Relaxed structures from a DFT study of gaseous GeOF2; name: difluorooxogermanium

They can include metastable forms and fragments. An ion may have rearranged or come apart. Learned potentials proposed many of the starting structures.

The neutral form of GeOF2 (2 F, 1 Ge and 1 O atoms, singlet), relaxed in ωB97X-D3(BJ):
4
pbc="F F F"
Ge -0.128 -0.047 -0.004
O -1.65 -0.594 -0.051
F 0.937 0.077 1.321
F 0.841 0.564 -1.265

The cation of GeOF2 (2 F, 1 Ge and 1 O atoms, charge +1, doublet), relaxed in ωB97X-D3(BJ):
4
pbc="F F F"
Ge 0.012 0.004 0
O -1.628 -0.556 -0.011
F 0.885 0.017 1.406
F 0.731 0.534 -1.395

The anion of GeOF2 (2 F, 1 Ge and 1 O atoms, charge -1, doublet), relaxed in ωB97X-D3(BJ):
4
pbc="F F F"
Ge -0.257 0.386 0.11
O -1.568 -0.653 -0.085
F 0.978 -0.194 1.291
F 0.847 0.46 -1.316
